Relaxed surfaces of Fe4CoGa2 (R-3m)

Miller indices refer to the conventional cell with roughly a = 4.1 Å, c = 17.7 Å. A slab's termination, or an adsorbate's site, needn't be the most stable one. Unless it was free, the lattice is the bulk crystal's, which may come from another functional.

A (0001) slab (4 Co, 16 Fe and 8 Ga atoms, net moment 42 μB), relaxed in RPBE:
28
Lattice="4.1224 0 0 0 7.1401 0 0 0 26.0052" pbc="T T F"
Co 0 0.04 7.441
Ga 2.061 5.804 7.828
Ga 0 2.484 7.952
Fe 2.061 1.13 8.718
Fe 0 4.832 8.856
Fe 2.061 3.562 9.389
Fe 0 0.02 9.666
Fe 0 2.405 10.526
Fe 2.061 5.936 10.545
Fe 2.061 1.173 11.17
Fe 0 4.774 11.244
Ga 2.061 3.562 12.015
Ga 0 0.006 12.161
Co 0 2.415 12.993
Co 2.061 5.915 13.012
Ga 2.061 1.184 13.844
Ga 0 4.769 13.991
Fe 0 0.017 14.835
Fe 2.061 3.556 14.761
Fe 0 2.395 15.46
Fe 2.061 5.925 15.48
Fe 2.061 1.17 16.339
Fe 0 4.768 16.616
Fe 2.061 3.498 17.149
Fe 0 0.06 17.287
Ga 2.061 5.847 18.053
Ga 0 2.526 18.178
Co 2.061 1.15 18.564

A (0001) slab with O added as an adsorbate (8 Co, 32 Fe, 16 Ga and 1 O atoms, net moment 84.1 μB), relaxed in RPBE with the first 30 atoms held:
57
Lattice="4.1224 7.1401 0 -4.1224 7.1401 0 0 0 26.0052" pbc="T T F"
Co 0 0.04 6.191
Co 0 7.181 6.191
Ga -2.061 5.804 6.578
Ga 2.061 5.804 6.578
Ga 0 2.484 6.702
Ga 0 9.624 6.702
Fe -2.061 8.271 7.468
Fe 2.061 8.271 7.468
Fe 0 4.832 7.606
Fe 0 11.972 7.606
Fe -2.061 10.703 8.139
Fe 2.061 10.703 8.139
Fe 0 0.02 8.416
Fe 0 7.16 8.416
Fe 0 2.405 9.276
Fe -2.061 5.936 9.295
Fe 2.061 5.936 9.295
Fe 0 9.545 9.276
Fe -2.061 8.314 9.92
Fe 2.061 8.314 9.92
Fe 0 4.774 9.994
Fe 0 11.914 9.994
Ga -2.061 10.702 10.765
Ga 2.061 10.702 10.765
Ga 0 0.006 10.911
Ga 0 7.146 10.911
Co 0 2.415 11.743
Co 0 9.555 11.743
Co -2.061 5.915 11.762
Co 2.061 5.915 11.762
Ga -2.069 8.317 12.599
Ga 2.07 8.316 12.598
Ga 0 4.768 12.742
Ga -0.002 11.921 12.726
Fe -2.055 10.696 13.484
Fe 2.05 10.69 13.492
Fe -0.003 0.018 13.643
Fe 0.004 7.158 13.564
Fe -0.001 2.402 14.2
Fe -2.064 5.922 14.226
Fe -0.007 9.526 14.211
Fe 2.074 5.937 14.268
Fe -2.093 8.279 15.092
Fe 2.078 8.331 15.097
Fe 0.004 11.911 15.331
Fe -0.002 4.784 15.36
Fe -2.044 10.592 15.853
Fe 2.062 10.671 15.862
Fe 0 7.244 15.991
Fe 4.095 7.141 16.261
Ga 1.925 5.655 16.849
Ga -1.982 5.862 16.791
Ga -0.002 2.573 16.858
Ga 0.017 9.743 16.925
Co -2.024 8.34 17.322
Co 1.996 8.331 17.341
O 2.983 6.836 17.92

A (0001) slab with O added as an adsorbate (8 Co, 32 Fe, 16 Ga and 1 O atoms, net moment 83.5 μB), relaxed in RPBE with the first 30 atoms held:
57
Lattice="4.1224 7.1401 0 -4.1224 7.1401 0 0 0 26.0052" pbc="T T F"
Co 0 0.04 6.191
Co 0 7.181 6.191
Ga -2.061 5.804 6.578
Ga 2.061 5.804 6.578
Ga 0 2.484 6.702
Ga 0 9.624 6.702
Fe -2.061 8.271 7.468
Fe 2.061 8.271 7.468
Fe 0 4.832 7.606
Fe 0 11.972 7.606
Fe -2.061 10.703 8.139
Fe 2.061 10.703 8.139
Fe 0 0.02 8.416
Fe 0 7.16 8.416
Fe 0 2.405 9.276
Fe -2.061 5.936 9.295
Fe 2.061 5.936 9.295
Fe 0 9.545 9.276
Fe -2.061 8.314 9.92
Fe 2.061 8.314 9.92
Fe 0 4.774 9.994
Fe 0 11.914 9.994
Ga -2.061 10.702 10.765
Ga 2.061 10.702 10.765
Ga 0 0.006 10.911
Ga 0 7.146 10.911
Co 0 2.415 11.743
Co 0 9.555 11.743
Co -2.061 5.915 11.762
Co 2.061 5.915 11.762
Ga -2.062 8.324 12.586
Ga 2.06 8.324 12.629
Ga 0.003 4.765 12.732
Ga -0.006 11.905 12.732
Fe -2.064 10.695 13.51
Fe 2.059 10.696 13.501
Fe 0.002 7.149 13.551
Fe 4.115 7.149 13.551
Fe -0.013 2.395 14.203
Fe -2.064 5.923 14.209
Fe 0.007 9.535 14.203
Fe 2.058 5.937 14.271
Fe -2.065 8.298 15.069
Fe 2.058 8.333 15.165
Fe -0.004 4.773 15.348
Fe -0.005 11.913 15.348
Fe 0.035 0.085 15.937
Fe -0.042 7.225 15.938
Fe -2.067 10.603 15.888
Fe 2.056 10.688 15.872
Ga 2.058 5.731 16.843
Ga -2.065 5.888 16.783
Ga -0.044 2.562 16.902
Ga 0.031 9.704 16.901
Co -2.068 8.366 17.308
Co 2.053 8.349 17.442
O 2.055 6.821 18.358

A (0001) slab with O added as an adsorbate (8 Co, 32 Fe, 16 Ga and 1 O atoms, net moment 84.1 μB), relaxed in RPBE with the first 30 atoms held:
57
Lattice="4.1224 7.1401 0 -4.1224 7.1401 0 0 0 26.0052" pbc="T T F"
Co 0 0.04 6.191
Co 0 7.181 6.191
Ga -2.061 5.804 6.578
Ga 2.061 5.804 6.578
Ga 0 2.484 6.702
Ga 0 9.624 6.702
Fe -2.061 8.271 7.468
Fe 2.061 8.271 7.468
Fe 0 4.832 7.606
Fe 0 11.972 7.606
Fe -2.061 10.703 8.139
Fe 2.061 10.703 8.139
Fe 0 0.02 8.416
Fe 0 7.16 8.416
Fe 0 2.405 9.276
Fe -2.061 5.936 9.295
Fe 2.061 5.936 9.295
Fe 0 9.545 9.276
Fe -2.061 8.314 9.92
Fe 2.061 8.314 9.92
Fe 0 4.774 9.994
Fe 0 11.914 9.994
Ga -2.061 10.702 10.765
Ga 2.061 10.702 10.765
Ga 0 0.006 10.911
Ga 0 7.146 10.911
Co 0 2.415 11.743
Co 0 9.555 11.743
Co -2.061 5.915 11.762
Co 2.061 5.915 11.762
Ga -2.068 8.323 12.6
Ga 2.068 8.323 12.6
Ga 0 4.758 12.731
Ga 0 11.914 12.75
Fe 0 7.153 13.545
Fe -2.058 10.69 13.515
Fe 2.058 10.69 13.515
Fe 0 0.025 13.602
Fe 0 2.395 14.249
Fe -2.064 5.942 14.214
Fe 2.064 5.942 14.214
Fe 0 9.542 14.207
Fe -2.026 8.306 15.101
Fe 2.026 8.306 15.101
Fe 0 4.798 15.329
Fe 0 11.948 15.389
Fe -2.034 10.664 15.896
Fe 2.034 10.664 15.896
Fe 0 7.209 15.982
Fe 0 0.112 16.079
Ga -2.014 5.891 16.753
Ga 2.014 5.891 16.753
Ga 0 9.567 16.895
Ga 0 2.967 17.071
Co -2.219 8.4 17.341
Co 2.219 8.4 17.341
O 0 1.167 17.943

A (0001) slab (8 Co, 32 Fe and 16 Ga atoms, net moment 83.6 μB), relaxed in RPBE with the first 30 atoms held:
56
Lattice="4.1224 7.1401 0 -4.1224 7.1401 0 0 0 26.0052" pbc="T T F"
Co 0 0.04 6.191
Co 0 7.181 6.191
Ga -2.061 5.804 6.578
Ga 2.061 5.804 6.578
Ga 0 2.484 6.702
Ga 0 9.624 6.702
Fe -2.061 8.271 7.468
Fe 2.061 8.271 7.468
Fe 0 4.832 7.606
Fe 0 11.972 7.606
Fe -2.061 10.703 8.139
Fe 2.061 10.703 8.139
Fe 0 0.02 8.416
Fe 0 7.16 8.416
Fe 0 2.405 9.276
Fe -2.061 5.936 9.295
Fe 2.061 5.936 9.295
Fe 0 9.545 9.276
Fe -2.061 8.314 9.92
Fe 2.061 8.314 9.92
Fe 0 4.774 9.994
Fe 0 11.914 9.994
Ga -2.061 10.702 10.765
Ga 2.061 10.702 10.765
Ga 0 0.006 10.911
Ga 0 7.146 10.911
Co 0 2.415 11.743
Co 0 9.555 11.743
Co -2.061 5.915 11.762
Co 2.061 5.915 11.762
Ga -2.064 8.326 12.598
Ga 2.064 8.326 12.598
Ga 0 4.763 12.742
Ga 0 11.908 12.745
Fe -2.06 10.696 13.519
Fe 2.06 10.696 13.519
Fe 0 0.018 13.586
Fe 0 7.154 13.571
Fe 0 2.397 14.216
Fe -2.061 5.929 14.231
Fe 2.061 5.929 14.231
Fe 0 9.535 14.21
Fe -2.056 8.312 15.093
Fe 2.056 8.312 15.093
Fe 0 4.775 15.363
Fe 0 11.918 15.369
Fe -2.061 10.647 15.906
Fe 2.061 10.647 15.906
Fe 0 0.08 16.031
Fe 0 7.205 16.012
Ga -2.062 5.866 16.804
Ga 2.062 5.866 16.804
Ga 0 9.667 16.931
Ga 0 2.559 16.956
Co -2.077 8.315 17.32
Co 2.077 8.315 17.32
